Relaxed crystal structures

YScMn3FeGe4 (Pmm2), relaxed in r2SCAN:
{"group": "Pmm2", "cell": {"a": 3.963, "b": 3.97, "c": 10.857}, "sites": [["Y", "1a", 0, 0, 0], ["Sc", "1d", 0.5, 0.5, 0.5115], ["Mn", "1b", 0, 0.5, 0.2574], ["Mn", "1c", 0.5, 0, 0.2582], ["Mn", "1b", 0, 0.5, 0.7512], ["Fe", "1c", 0.5, 0, 0.7514], ["Ge", "1a", 0, 0, 0.3969], ["Ge", "1a", 0, 0, 0.6194], ["Ge", "1d", 0.5, 0.5, 0.1165], ["Ge", "1d", 0.5, 0.5, 0.8853]]}

NaBaMn4As4 (Cmmm), relaxed in r2SCAN:
{"group": "Cmmm", "cell": {"a": 5.906, "b": 12.795, "c": 5.906}, "sites": [["Na", "2a", 0, 0, 0], ["Ba", "2c", 0.5, 0, 0.5], ["Mn", "8m", 0.25, 0.25, 0.248], ["As", "4i", 0, 0.3611, 0], ["As", "4j", 0, 0.1402, 0.5]]}

NaBaMn4As4 (P4/mmm), relaxed in r2SCAN:
{"group": "P4/mmm", "cell": {"a": 4.165, "c": 12.443}, "sites": [["Na", "1a", 0, 0, 0], ["Ba", "1d", 0.5, 0.5, 0.5], ["Mn", "4i", 0, 0.5, 0.2315], ["As", "2g", 0, 0, 0.3481], ["As", "2h", 0.5, 0.5, 0.1189]]}
